Relaxed structures from a DFT study of these cases:
- a 2-atom Cu cluster on hydroxylated monoclinic HfO2(-111), with 2.3 terminal OH and 2.3 bridging OH per nm²
- a single Cu adatom on hydroxylated monoclinic HfO2(-111), with 2.3 terminal OH and 2.3 bridging OH per nm²
- a 3-atom Cu cluster on hydroxylated monoclinic HfO2(-111), with 2.3 terminal OH and 2.3 bridging OH per nm²
- a 4-atom Cu cluster on hydroxylated monoclinic HfO2(-111), with 2.3 terminal OH and 2.3 bridging OH per nm²
- a 5-atom Cu cluster on hydroxylated monoclinic HfO2(-111), with 2.3 terminal OH and 2.3 bridging OH per nm²
- a 6-atom Cu cluster on hydroxylated monoclinic HfO2(-111), with 2.3 terminal OH and 2.3 bridging OH per nm²

They can include metastable forms and reference structures, such as a clean host or a free molecule. Learned potentials proposed many of the starting structures, and made any amorphous part.

A slab (Cu5H12Hf36O78, net moment 1 μB), relaxed in rev-vdW-DF2 with the first 45 atoms held:
131
Lattice="11.8704 0 0 -4.9449 11.0328 0 0 0 29.8" pbc="T T F"
H 5.752 0.768 2.002
H 0.146 4.445 2.002
H 6.412 8.123 2.002
O 6.536 0.736 2.554
O 0.931 4.414 2.554
O 7.197 8.091 2.554
H 7.313 2.318 2.788
H 1.708 5.995 2.788
H -3.897 9.673 2.788
O 7.826 3.063 3.194
O 2.221 6.74 3.194
O -3.384 10.418 3.194
O 10.59 0.437 3.717
O 4.985 4.115 3.717
O -0.62 7.792 3.717
O 4.18 0.523 3.891
O -1.425 4.201 3.891
O 4.84 7.878 3.891
O 1.743 1.993 4.308
Hf 9.5 2.306 4.263
O 8.008 5.67 4.308
Hf 3.895 5.984 4.263
O 2.403 9.348 4.308
Hf -1.71 9.662 4.263
Hf 6.26 0.164 4.484
O 8.253 0.694 4.527
Hf 3.756 2.563 4.467
Hf 0.655 3.842 4.484
O 2.648 4.372 4.527
Hf -1.849 6.241 4.467
Hf 6.92 7.519 4.484
O -2.957 8.05 4.527
Hf 4.416 9.918 4.467
Hf 0.508 0.409 4.787
Hf 6.773 4.087 4.787
Hf 1.168 7.764 4.787
O 5.818 2.115 5.187
O 0.212 5.793 5.187
O 6.478 9.47 5.187
O -0.556 2.245 5.378
O 5.71 5.923 5.378
O 0.105 9.6 5.378
O 8.502 3.201 5.728
O 2.897 6.879 5.728
O -2.708 10.556 5.728
O 3.694 2.776 6.449
O -1.902 6.457 6.448
O 4.363 10.146 6.449
O 6.615 0.157 6.82
O 1.024 3.834 6.806
O 7.285 7.508 6.8
O 0.202 0.294 6.958
O 6.473 3.978 6.958
O 0.867 7.655 6.966
Hf 5.478 1.988 7.328
Hf -0.101 5.653 7.304
Hf 6.15 9.335 7.308
O 4.213 0.406 7.63
Hf -0.265 2.288 7.556
O -1.386 4.09 7.594
Hf 6.001 5.963 7.567
O 4.874 7.773 7.592
Hf 0.393 9.643 7.609
O 9.634 1.675 7.719
O 4.027 5.365 7.721
O -1.584 9.02 7.711
Hf 8.51 3.491 7.764
Hf 2.898 7.178 7.77
Hf -2.7 10.834 7.77
Hf 8.356 0.114 8.025
Hf 2.776 3.795 8.041
Hf -2.85 7.46 8.019
O 1.751 1.79 8.376
O 8.042 5.467 8.377
O 2.436 9.164 8.38
O 7.237 1.957 8.559
O 1.624 5.633 8.564
O -3.987 9.293 8.555
O 4.537 2.968 8.893
O -1.057 6.618 8.894
O 5.199 10.313 8.903
O -0.285 2.616 9.611
O 6.034 6.332 9.592
O 0.381 9.889 9.656
O 3.213 7.237 9.944
O -2.397 10.846 9.944
O 8.847 3.529 9.954
O 8.033 0.001 10.15
O 2.415 3.683 10.143
O -3.182 7.336 10.136
Hf 1.448 1.672 10.497
Hf 7.755 5.381 10.532
Hf 2.122 9.042 10.548
Hf 7.592 1.96 10.836
Hf -3.573 9.299 10.844
O 5.629 1.378 10.881
Hf 4.501 3.241 10.933
O 6.516 3.813 10.912
Hf 2.034 5.617 10.872
Hf -1.085 6.867 10.856
O 6.301 8.78 10.931
Hf 5.147 10.568 10.874
O 0.229 0.098 10.996
O 0.045 5.057 10.989
Hf -1.264 3.459 11.124
Hf 5.016 7.183 11.086
O 0.926 7.434 11.051
Hf -0.633 10.836 11.206
O 4.114 5.303 11.362
O -1.514 8.839 11.406
O 9.618 1.568 11.524
O 3.237 1.651 11.452
O -2.348 5.335 11.648
O 3.922 9.027 11.639
O 0.394 2.627 12.152
O 6.682 6.361 12.174
O 1.11 10.005 12.188
H 7.177 7.065 12.652
H 1.579 10.63 12.773
O 7.267 1.86 12.938
O 2.099 5.174 12.934
O -3.7 8.865 12.943
H 0.522 2.14 13.01
H -2.89 8.39 13.213
H 1.241 4.945 13.332
H 8.054 1.858 13.509
Cu 5.524 2.625 13.534
Cu 3.539 3.909 13.527
Cu -2.907 10.63 13.518
Cu 3.415 1.51 13.591
Cu 1.499 1.44 14.916

A slab (Cu6H12Hf36O78), relaxed in r2SCAN+rVV10 with the first 45 atoms held:
132
Lattice="11.8704 0 0 -4.9449 11.0328 0 0 0 29.8" pbc="T T F"
H 5.752 0.768 2.002
H 0.146 4.445 2.002
H 6.412 8.123 2.002
O 6.536 0.736 2.554
O 0.931 4.414 2.554
O 7.197 8.091 2.554
H 7.313 2.318 2.788
H 1.708 5.995 2.788
H -3.897 9.673 2.788
O 7.826 3.063 3.194
O 2.221 6.74 3.194
O -3.384 10.418 3.194
O 10.59 0.437 3.717
O 4.985 4.115 3.717
O -0.62 7.792 3.717
O 4.18 0.523 3.891
O -1.425 4.201 3.891
O 4.84 7.878 3.891
O 1.743 1.993 4.308
Hf 9.5 2.306 4.263
O 8.008 5.67 4.308
Hf 3.895 5.984 4.263
O 2.403 9.348 4.308
Hf -1.71 9.662 4.263
Hf 6.26 0.164 4.484
O 8.253 0.694 4.527
Hf 3.756 2.563 4.467
Hf 0.655 3.842 4.484
O 2.648 4.372 4.527
Hf -1.849 6.241 4.467
Hf 6.92 7.519 4.484
O -2.957 8.05 4.527
Hf 4.416 9.918 4.467
Hf 0.508 0.409 4.787
Hf 6.773 4.087 4.787
Hf 1.168 7.764 4.787
O 5.818 2.115 5.187
O 0.212 5.793 5.187
O 6.478 9.47 5.187
O -0.556 2.245 5.378
O 5.71 5.923 5.378
O 0.105 9.6 5.378
O 8.502 3.201 5.728
O 2.897 6.879 5.728
O -2.708 10.556 5.728
O 3.703 2.782 6.443
O -1.904 6.447 6.431
O 4.367 10.133 6.432
O 6.607 0.161 6.802
O 1.02 3.828 6.793
O 7.277 7.506 6.785
O 0.207 0.296 6.944
O 6.468 3.977 6.94
O 0.862 7.655 6.951
Hf 5.475 1.992 7.32
Hf -0.102 5.653 7.288
Hf 6.154 9.332 7.291
Hf -0.266 2.284 7.533
Hf 5.993 5.957 7.544
O 4.216 0.412 7.607
O -1.383 4.089 7.587
O 4.883 7.771 7.596
Hf 0.389 9.645 7.589
O 9.629 1.682 7.684
Hf 8.514 3.499 7.738
O 4.022 5.364 7.687
Hf 2.903 7.178 7.746
O -1.585 9.025 7.693
Hf -2.688 10.838 7.752
Hf 8.36 0.118 7.977
Hf 2.775 3.797 8.02
Hf -2.852 7.459 7.983
O 1.774 1.791 8.345
O 8.029 5.47 8.345
O 2.441 9.164 8.331
O 7.24 1.961 8.514
O 1.632 5.633 8.513
O -3.979 9.299 8.521
O -1.08 6.624 8.843
O 5.211 10.339 8.849
O 4.544 2.995 8.899
O -0.264 2.588 9.559
O 5.999 6.259 9.572
O 0.394 9.926 9.612
O 8.816 3.533 9.903
O 3.213 7.22 9.902
O -2.408 10.861 9.92
O 2.401 3.688 10.12
O -3.2 7.327 10.083
O 3.1 11.028 10.082
Hf 1.473 1.669 10.448
Hf 7.733 5.373 10.497
Hf 2.119 9.051 10.476
O 5.635 1.388 10.834
Hf 7.596 1.942 10.757
O 0.026 5.044 10.848
Hf 2.001 5.64 10.797
Hf -1.1 6.877 10.794
O 6.285 8.764 10.821
Hf -3.588 9.291 10.773
Hf 5.154 10.562 10.806
Hf 4.493 3.24 10.925
O 0.892 7.454 10.872
O 0.239 0.097 10.997
Hf -1.283 3.485 11.013
O 6.524 3.791 10.958
Hf 5.002 7.17 11.033
Hf -0.627 10.852 11.189
O -1.542 8.848 11.33
O 9.67 1.573 11.395
O 3.24 1.678 11.413
O 4.049 5.293 11.397
O -2.354 5.339 11.569
O 3.926 9.022 11.563
O 0.337 2.647 12.12
O 6.667 6.375 12.111
O 1.126 9.966 12.095
H 7.152 7.096 12.556
H 1.571 10.532 12.738
O 7.468 1.61 12.818
H 0.212 1.938 12.777
O -3.767 8.765 12.842
O 1.738 5.548 12.86
H -2.989 8.266 13.126
H 8.297 1.61 13.302
H 2.503 5.831 13.376
Cu 5.758 2.156 13.52
Cu -2.893 10.447 13.5
Cu 1.616 3.74 13.615
Cu 3.835 0.84 13.705
Cu 3.767 3.107 14.199
Cu 1.833 1.623 14.541

A slab (Cu6H12Hf36O78), relaxed in r2SCAN+rVV10 with the first 45 atoms held:
132
Lattice="11.8704 0 0 -4.9449 11.0328 0 0 0 29.8" pbc="T T F"
H 5.752 0.768 2.002
H 0.146 4.445 2.002
H 6.412 8.123 2.002
O 6.536 0.736 2.554
O 0.931 4.414 2.554
O 7.197 8.091 2.554
H 7.313 2.318 2.788
H 1.708 5.995 2.788
H -3.897 9.673 2.788
O 7.826 3.063 3.194
O 2.221 6.74 3.194
O -3.384 10.418 3.194
O 10.59 0.437 3.717
O 4.985 4.115 3.717
O -0.62 7.792 3.717
O 4.18 0.523 3.891
O -1.425 4.201 3.891
O 4.84 7.878 3.891
O 1.743 1.993 4.308
Hf 9.5 2.306 4.263
O 8.008 5.67 4.308
Hf 3.895 5.984 4.263
O 2.403 9.348 4.308
Hf -1.71 9.662 4.263
Hf 6.26 0.164 4.484
O 8.253 0.694 4.527
Hf 3.756 2.563 4.467
Hf 0.655 3.842 4.484
O 2.648 4.372 4.527
Hf -1.849 6.241 4.467
Hf 6.92 7.519 4.484
O -2.957 8.05 4.527
Hf 4.416 9.918 4.467
Hf 0.508 0.409 4.787
Hf 6.773 4.087 4.787
Hf 1.168 7.764 4.787
O 5.818 2.115 5.187
O 0.212 5.793 5.187
O 6.478 9.47 5.187
O -0.556 2.245 5.378
O 5.71 5.923 5.378
O 0.105 9.6 5.378
O 8.502 3.201 5.728
O 2.897 6.879 5.728
O -2.708 10.556 5.728
O 3.703 2.785 6.444
O -1.904 6.447 6.43
O 4.367 10.134 6.432
O 6.608 0.162 6.802
O 1.022 3.83 6.795
O 7.278 7.505 6.784
O 0.208 0.298 6.943
O 6.468 3.978 6.94
O 0.862 7.655 6.951
Hf 5.471 1.994 7.325
Hf -0.102 5.651 7.288
Hf 6.154 9.331 7.29
Hf -0.264 2.286 7.531
Hf 5.994 5.958 7.546
O 4.214 0.412 7.602
O -1.385 4.09 7.582
O 4.882 7.771 7.593
Hf 0.39 9.647 7.587
O 9.631 1.683 7.687
Hf 8.513 3.5 7.737
O 4.024 5.365 7.691
Hf 2.903 7.178 7.745
O -1.583 9.024 7.694
Hf -2.69 10.838 7.752
Hf 8.36 0.12 7.976
Hf 2.78 3.796 8.026
Hf -2.851 7.461 7.982
O 1.774 1.792 8.347
O 8.029 5.471 8.346
O 2.44 9.164 8.329
O 7.24 1.962 8.514
O 1.632 5.634 8.517
O -3.981 9.298 8.518
O -1.086 6.617 8.842
O 5.21 10.334 8.849
O 4.541 2.987 8.903
O -0.26 2.599 9.556
O 6 6.268 9.573
O 0.4 9.945 9.61
O 8.819 3.534 9.901
O 3.22 7.223 9.899
O -2.404 10.855 9.915
O 2.404 3.692 10.127
O -3.199 7.33 10.086
O 3.1 11.028 10.081
Hf 1.473 1.671 10.447
Hf 7.736 5.372 10.494
Hf 2.125 9.053 10.471
Hf 7.603 1.944 10.753
Hf 2.002 5.648 10.791
Hf -1.099 6.877 10.792
O 0.889 7.461 10.84
O 6.289 8.764 10.829
Hf -3.583 9.293 10.773
Hf 5.159 10.562 10.805
O 5.645 1.389 10.85
Hf 4.49 3.243 10.949
O 6.521 3.797 10.947
O 0.028 5.051 10.85
O 0.242 0.097 10.985
Hf -1.278 3.485 11.014
Hf 5.004 7.172 11.035
Hf -0.625 10.854 11.182
O -1.542 8.848 11.335
O 9.68 1.567 11.38
O 3.242 1.667 11.403
O 4.043 5.3 11.405
O -2.354 5.337 11.57
O 3.926 9.023 11.565
O 0.347 2.653 12.108
O 6.669 6.369 12.116
O 1.12 9.954 12.094
H 7.152 7.078 12.576
O 7.506 1.667 12.822
H 0.284 1.99 12.824
H 1.55 10.47 12.785
O 1.703 5.632 12.863
O -3.752 8.843 12.857
H -2.989 8.319 13.139
H 8.336 1.663 13.304
H 2.425 5.977 13.401
Cu 5.798 2.239 13.468
Cu -2.83 10.498 13.503
Cu 1.619 3.836 13.613
Cu 3.91 0.879 13.713
Cu 3.793 3.184 14.045
Cu 1.898 1.7 14.489

A slab (Cu6H12Hf36O78), relaxed in r2SCAN+rVV10 with the first 45 atoms held:
132
Lattice="11.8704 0 0 -4.9449 11.0328 0 0 0 29.8" pbc="T T F"
H 5.752 0.768 2.002
H 0.146 4.445 2.002
H 6.412 8.123 2.002
O 6.536 0.736 2.554
O 0.931 4.414 2.554
O 7.197 8.091 2.554
H 7.313 2.318 2.788
H 1.708 5.995 2.788
H -3.897 9.673 2.788
O 7.826 3.063 3.194
O 2.221 6.74 3.194
O -3.384 10.418 3.194
O 10.59 0.437 3.717
O 4.985 4.115 3.717
O -0.62 7.792 3.717
O 4.18 0.523 3.891
O -1.425 4.201 3.891
O 4.84 7.878 3.891
O 1.743 1.993 4.308
Hf 9.5 2.306 4.263
O 8.008 5.67 4.308
Hf 3.895 5.984 4.263
O 2.403 9.348 4.308
Hf -1.71 9.662 4.263
Hf 6.26 0.164 4.484
O 8.253 0.694 4.527
Hf 3.756 2.563 4.467
Hf 0.655 3.842 4.484
O 2.648 4.372 4.527
Hf -1.849 6.241 4.467
Hf 6.92 7.519 4.484
O -2.957 8.05 4.527
Hf 4.416 9.918 4.467
Hf 0.508 0.409 4.787
Hf 6.773 4.087 4.787
Hf 1.168 7.764 4.787
O 5.818 2.115 5.187
O 0.212 5.793 5.187
O 6.478 9.47 5.187
O -0.556 2.245 5.378
O 5.71 5.923 5.378
O 0.105 9.6 5.378
O 8.502 3.201 5.728
O 2.897 6.879 5.728
O -2.708 10.556 5.728
O 3.707 2.777 6.431
O -1.899 6.456 6.428
O 4.359 10.133 6.439
O 6.626 0.156 6.798
O 1.01 3.824 6.785
O 7.269 7.517 6.795
O 0.204 0.299 6.944
O 0.864 7.656 6.941
O 6.468 3.974 6.951
Hf 5.501 1.98 7.29
Hf -0.108 5.657 7.292
Hf 6.138 9.344 7.309
Hf -0.272 2.28 7.548
Hf 0.392 9.643 7.535
O 4.222 0.414 7.572
O -1.383 4.093 7.593
Hf 5.993 5.968 7.582
O 4.878 7.764 7.598
O 9.622 1.682 7.692
Hf 8.512 3.5 7.741
O 4.028 5.346 7.703
O -1.582 9.043 7.689
Hf -2.693 10.859 7.744
Hf 2.916 7.163 7.759
Hf 8.377 0.11 8.019
Hf 2.753 3.786 7.981
Hf -2.849 7.476 7.969
O 1.768 1.797 8.345
O 8.042 5.485 8.322
O 2.417 9.146 8.35
O 7.234 1.957 8.534
O 1.635 5.625 8.497
O -3.973 9.315 8.522
O -1.064 6.672 8.835
O 4.525 2.933 8.856
O 5.194 10.321 8.875
O -0.262 2.579 9.572
O 6.002 6.264 9.611
O 0.394 9.984 9.571
O 8.826 3.55 9.901
O 3.219 7.194 9.94
O -2.378 10.896 9.906
O 8.019 0.006 10.124
O 2.422 3.66 10.08
O -3.171 7.348 10.071
Hf 1.471 1.696 10.494
Hf 7.744 5.375 10.464
Hf 2.107 9.027 10.466
O 0.001 5.074 10.73
Hf -3.606 9.298 10.747
Hf 7.624 1.986 10.779
Hf 4.488 3.221 10.806
Hf 1.998 5.605 10.801
Hf -1.109 6.891 10.794
O 0.263 0.104 10.926
O 6.486 3.8 10.853
O 0.891 7.438 10.933
O 6.273 8.741 10.856
Hf 5.149 10.582 10.898
O 5.647 1.422 10.961
Hf -1.253 3.504 11.041
Hf -0.596 10.845 11.058
Hf 4.995 7.151 11.182
O 9.686 1.588 11.338
O 4.066 5.21 11.4
O -1.568 8.939 11.388
O 3.851 9.014 11.526
O 3.252 1.661 11.57
O -2.326 5.356 11.558
O 0.401 2.702 12.12
O 6.769 6.27 12.098
O 1.016 9.953 12.071
H 0.922 3.441 12.529
H 7.268 6.919 12.622
O 1.687 5.049 12.73
O -3.793 8.797 12.792
O 7.673 2.314 12.862
H 1.442 10.063 12.957
H 6.958 2.845 13.227
H 2.454 5.092 13.31
H -2.974 8.822 13.295
Cu 10.405 0.39 13.528
Cu 6.321 9.212 13.514
Cu 4.03 9.532 13.577
Cu 7.981 0.644 13.764
Cu 4.775 7.39 14.018
Cu 2.295 9.867 15.02

A slab (Cu6H12Hf36O78), relaxed in r2SCAN+rVV10 with the first 45 atoms held:
132
Lattice="11.8704 0 0 -4.9449 11.0328 0 0 0 29.8" pbc="T T F"
H 5.752 0.768 2.002
H 0.146 4.445 2.002
H 6.412 8.123 2.002
O 6.536 0.736 2.554
O 0.931 4.414 2.554
O 7.197 8.091 2.554
H 7.313 2.318 2.788
H 1.708 5.995 2.788
H -3.897 9.673 2.788
O 7.826 3.063 3.194
O 2.221 6.74 3.194
O -3.384 10.418 3.194
O 10.59 0.437 3.717
O 4.985 4.115 3.717
O -0.62 7.792 3.717
O 4.18 0.523 3.891
O -1.425 4.201 3.891
O 4.84 7.878 3.891
O 1.743 1.993 4.308
Hf 9.5 2.306 4.263
O 8.008 5.67 4.308
Hf 3.895 5.984 4.263
O 2.403 9.348 4.308
Hf -1.71 9.662 4.263
Hf 6.26 0.164 4.484
O 8.253 0.694 4.527
Hf 3.756 2.563 4.467
Hf 0.655 3.842 4.484
O 2.648 4.372 4.527
Hf -1.849 6.241 4.467
Hf 6.92 7.519 4.484
O -2.957 8.05 4.527
Hf 4.416 9.918 4.467
Hf 0.508 0.409 4.787
Hf 6.773 4.087 4.787
Hf 1.168 7.764 4.787
O 5.818 2.115 5.187
O 0.212 5.793 5.187
O 6.478 9.47 5.187
O -0.556 2.245 5.378
O 5.71 5.923 5.378
O 0.105 9.6 5.378
O 8.502 3.201 5.728
O 2.897 6.879 5.728
O -2.708 10.556 5.728
O 3.696 2.774 6.436
O -1.9 6.456 6.437
O 4.372 10.147 6.431
O 6.611 0.155 6.803
O 1.018 3.836 6.798
O 7.282 7.505 6.779
O 0.205 0.298 6.946
O 6.47 3.981 6.939
O 0.866 7.654 6.952
Hf 5.474 1.985 7.314
Hf -0.109 5.658 7.294
Hf 6.157 9.332 7.29
Hf -0.265 2.286 7.539
Hf 5.996 5.963 7.535
O 4.217 0.406 7.614
O -1.384 4.094 7.587
O 4.877 7.772 7.564
Hf 0.39 9.643 7.588
O 9.634 1.68 7.697
Hf 8.512 3.498 7.737
O 4.024 5.367 7.7
Hf 2.906 7.182 7.74
O -1.585 9.024 7.689
Hf -2.695 10.834 7.76
Hf 8.361 0.117 7.983
Hf 2.777 3.792 8.014
Hf -2.852 7.471 7.995
O 8.036 5.476 8.34
O 2.451 9.164 8.329
O 1.766 1.788 8.352
O 7.241 1.962 8.51
O 1.628 5.639 8.537
O -3.985 9.291 8.516
O 4.534 2.982 8.858
O -1.068 6.64 8.867
O 5.2 10.302 8.865
O 6.042 6.351 9.549
O -0.273 2.603 9.569
O 0.404 9.892 9.614
O 8.817 3.542 9.893
O 3.216 7.225 9.896
O -2.411 10.848 9.92
O 8.05 0.008 10.092
O 2.404 3.682 10.112
O -3.195 7.339 10.109
Hf 1.47 1.663 10.459
Hf 7.747 5.385 10.473
Hf 2.135 9.042 10.473
O 5.637 1.384 10.795
Hf 7.591 1.96 10.764
Hf 2.014 5.634 10.779
Hf -1.104 6.894 10.823
Hf -3.564 9.299 10.825
Hf 5.159 10.577 10.816
O 0.216 0.125 10.927
Hf 4.5 3.219 10.895
O 6.52 3.807 10.891
O 0.024 5.076 10.89
O 6.315 8.768 10.931
Hf -1.292 3.493 11.021
Hf 5.007 7.186 11.018
O 0.929 7.441 11.009
Hf -0.613 10.848 11.177
O 4.075 5.301 11.338
O -1.502 8.869 11.312
O 3.252 1.643 11.387
O 9.641 1.596 11.433
O -2.356 5.329 11.563
O 3.937 9.027 11.552
O 0.378 2.746 12.15
O 6.593 6.276 12.132
O 1.234 10.024 12.098
H 0.95 3.495 12.431
H 1.733 10.722 12.552
H 6.31 5.544 12.7
O 7.261 1.752 12.83
O 2.001 5.095 12.832
O -3.609 9.089 12.878
H 7.398 8.952 13.28
H 8.023 1.792 13.416
Cu 3.572 3.899 13.419
Cu 5.406 2.296 13.479
H 1.302 5.322 13.453
Cu 0.965 1.539 13.708
Cu -2.697 10.633 13.665
Cu -0.33 10.872 13.869
Cu 3.236 1.675 14.066

A slab (Cu6H12Hf36O78), relaxed in r2SCAN+rVV10 with the first 45 atoms held:
132
Lattice="11.8704 0 0 -4.9449 11.0328 0 0 0 29.8" pbc="T T F"
H 5.752 0.768 2.002
H 0.146 4.445 2.002
H 6.412 8.123 2.002
O 6.536 0.736 2.554
O 0.931 4.414 2.554
O 7.197 8.091 2.554
H 7.313 2.318 2.788
H 1.708 5.995 2.788
H -3.897 9.673 2.788
O 7.826 3.063 3.194
O 2.221 6.74 3.194
O -3.384 10.418 3.194
O 10.59 0.437 3.717
O 4.985 4.115 3.717
O -0.62 7.792 3.717
O 4.18 0.523 3.891
O -1.425 4.201 3.891
O 4.84 7.878 3.891
O 1.743 1.993 4.308
Hf 9.5 2.306 4.263
O 8.008 5.67 4.308
Hf 3.895 5.984 4.263
O 2.403 9.348 4.308
Hf -1.71 9.662 4.263
Hf 6.26 0.164 4.484
O 8.253 0.694 4.527
Hf 3.756 2.563 4.467
Hf 0.655 3.842 4.484
O 2.648 4.372 4.527
Hf -1.849 6.241 4.467
Hf 6.92 7.519 4.484
O -2.957 8.05 4.527
Hf 4.416 9.918 4.467
Hf 0.508 0.409 4.787
Hf 6.773 4.087 4.787
Hf 1.168 7.764 4.787
O 5.818 2.115 5.187
O 0.212 5.793 5.187
O 6.478 9.47 5.187
O -0.556 2.245 5.378
O 5.71 5.923 5.378
O 0.105 9.6 5.378
O 8.502 3.201 5.728
O 2.897 6.879 5.728
O -2.708 10.556 5.728
O 3.704 2.785 6.444
O -1.904 6.449 6.43
O 4.368 10.135 6.431
O 6.609 0.162 6.803
O 1.023 3.827 6.795
O 7.279 7.504 6.784
O 0.208 0.298 6.942
O 6.468 3.979 6.94
O 0.862 7.657 6.949
Hf 5.473 1.993 7.324
Hf -0.101 5.652 7.287
Hf 6.155 9.331 7.29
Hf -0.263 2.285 7.53
Hf 5.994 5.957 7.544
O 4.215 0.412 7.602
O -1.383 4.09 7.579
O 4.883 7.771 7.591
Hf 0.39 9.646 7.589
O 9.632 1.683 7.689
Hf 8.514 3.501 7.736
O 4.025 5.364 7.691
Hf 2.903 7.179 7.745
O -1.583 9.024 7.696
Hf -2.688 10.839 7.752
Hf 8.362 0.12 7.974
Hf 2.779 3.798 8.025
Hf -2.851 7.461 7.981
O 1.776 1.789 8.348
O 8.031 5.47 8.347
O 2.441 9.162 8.33
O 7.242 1.963 8.514
O 1.632 5.635 8.513
O -3.98 9.298 8.518
O -1.084 6.618 8.842
O 5.212 10.333 8.848
O 4.545 2.989 8.903
O -0.258 2.6 9.555
O 6.001 6.266 9.571
O 0.4 9.944 9.611
O 8.82 3.534 9.901
O 3.22 7.221 9.899
O -2.402 10.854 9.918
O 2.406 3.694 10.122
O -3.199 7.331 10.085
O 3.103 11.028 10.078
Hf 1.475 1.669 10.448
Hf 7.738 5.372 10.495
Hf 2.125 9.052 10.472
O 5.646 1.388 10.849
Hf 7.606 1.941 10.751
Hf 2.004 5.645 10.795
Hf -1.097 6.878 10.792
O 6.29 8.764 10.83
Hf -3.581 9.292 10.773
Hf 5.16 10.563 10.803
Hf 4.495 3.244 10.942
O 0.029 5.05 10.851
O 0.892 7.459 10.851
O 0.243 0.098 10.985
Hf -1.278 3.486 11.009
O 6.527 3.794 10.955
Hf 5.004 7.171 11.033
Hf -0.623 10.855 11.189
O -1.536 8.847 11.336
O 9.681 1.569 11.379
O 3.244 1.671 11.404
O 4.05 5.299 11.403
O -2.353 5.34 11.568
O 3.927 9.024 11.561
O 0.341 2.651 12.11
O 6.669 6.369 12.113
O 1.128 9.959 12.096
H 7.151 7.08 12.572
H 1.575 10.51 12.75
O 7.504 1.615 12.816
H 0.254 1.973 12.806
O 1.72 5.599 12.862
O -3.75 8.818 12.854
H -2.994 8.285 13.139
H 8.335 1.619 13.299
H 2.458 5.92 13.394
Cu 5.804 2.197 13.482
Cu -2.808 10.456 13.494
Cu 1.636 3.787 13.6
Cu 3.942 0.815 13.764
Cu 3.795 3.12 14.078
Cu 1.902 1.645 14.456

A slab (Cu6H12Hf36O78), relaxed in r2SCAN+rVV10 with the first 45 atoms held:
132
Lattice="11.8704 0 0 -4.9449 11.0328 0 0 0 29.8" pbc="T T F"
H 5.752 0.768 2.002
H 0.146 4.445 2.002
H 6.412 8.123 2.002
O 6.536 0.736 2.554
O 0.931 4.414 2.554
O 7.197 8.091 2.554
H 7.313 2.318 2.788
H 1.708 5.995 2.788
H -3.897 9.673 2.788
O 7.826 3.063 3.194
O 2.221 6.74 3.194
O -3.384 10.418 3.194
O 10.59 0.437 3.717
O 4.985 4.115 3.717
O -0.62 7.792 3.717
O 4.18 0.523 3.891
O -1.425 4.201 3.891
O 4.84 7.878 3.891
O 1.743 1.993 4.308
Hf 9.5 2.306 4.263
O 8.008 5.67 4.308
Hf 3.895 5.984 4.263
O 2.403 9.348 4.308
Hf -1.71 9.662 4.263
Hf 6.26 0.164 4.484
O 8.253 0.694 4.527
Hf 3.756 2.563 4.467
Hf 0.655 3.842 4.484
O 2.648 4.372 4.527
Hf -1.849 6.241 4.467
Hf 6.92 7.519 4.484
O -2.957 8.05 4.527
Hf 4.416 9.918 4.467
Hf 0.508 0.409 4.787
Hf 6.773 4.087 4.787
Hf 1.168 7.764 4.787
O 5.818 2.115 5.187
O 0.212 5.793 5.187
O 6.478 9.47 5.187
O -0.556 2.245 5.378
O 5.71 5.923 5.378
O 0.105 9.6 5.378
O 8.502 3.201 5.728
O 2.897 6.879 5.728
O -2.708 10.556 5.728
O 3.698 2.777 6.429
O -1.895 6.467 6.438
O 4.375 10.153 6.431
O 6.614 0.155 6.802
O 1.019 3.843 6.793
O 7.288 7.509 6.782
O 0.2 0.295 6.944
O 6.471 3.982 6.941
O 0.866 7.655 6.951
Hf 5.48 1.983 7.307
Hf -0.108 5.659 7.293
Hf 6.157 9.332 7.289
Hf -0.27 2.289 7.533
Hf 5.998 5.967 7.535
O 4.873 7.772 7.535
O 4.216 0.403 7.597
O -1.387 4.093 7.56
Hf 0.392 9.644 7.587
O 9.638 1.675 7.71
Hf 8.515 3.497 7.743
O 4.029 5.37 7.722
Hf 2.906 7.19 7.743
O -1.582 9.024 7.704
Hf -2.694 10.837 7.756
Hf 8.358 0.113 7.988
Hf 2.775 3.795 7.999
Hf -2.85 7.471 7.998
O 1.751 1.793 8.332
O 8.045 5.475 8.338
O 2.447 9.167 8.332
O 7.243 1.961 8.512
O 1.623 5.646 8.543
O -3.983 9.297 8.526
O 4.514 2.947 8.842
O -1.065 6.621 8.877
O 5.188 10.275 8.871
O 6.071 6.423 9.532
O -0.279 2.639 9.568
O 0.418 9.913 9.613
O 8.858 3.535 9.905
O 3.213 7.248 9.897
O -2.389 10.866 9.918
O 8.038 0.017 10.097
O 2.409 3.693 10.089
O -3.19 7.345 10.112
Hf 1.446 1.681 10.438
Hf 7.765 5.391 10.466
Hf 2.133 9.052 10.493
O 6.493 3.831 10.697
Hf 7.606 1.988 10.759
Hf 2.021 5.632 10.774
Hf -1.098 6.886 10.831
Hf -3.555 9.314 10.815
Hf 5.156 10.577 10.819
O 0.22 0.122 10.87
O 5.644 1.416 10.854
Hf 4.501 3.254 10.864
O 0.045 5.068 10.974
Hf 5.021 7.197 11.013
O 0.937 7.433 11.022
O 6.336 8.778 11.008
Hf -1.261 3.471 11.075
Hf -0.609 10.891 11.152
O 4.08 5.314 11.289
O -1.512 8.857 11.325
O 9.65 1.549 11.426
O 3.213 1.693 11.424
O -2.343 5.329 11.564
O 3.933 9.025 11.563
O 0.413 2.616 12.118
O 6.589 6.235 12.114
O 1.17 10.044 12.079
H 1.003 3.249 12.56
H 6.289 5.504 12.68
O 7.492 2.463 12.811
O 2.095 5.088 12.857
O -3.529 9.357 12.898
H 1.11 9.784 13.001
H 8.117 2.02 13.392
H 1.34 5.22 13.438
H 7.51 9.481 13.365
Cu 3.827 1.557 13.481
Cu 5.737 2.98 13.473
Cu 3.669 4.06 13.477
Cu -1.998 10.409 13.515
Cu 4.277 2.785 15.435
Cu 3.789 0.511 15.501
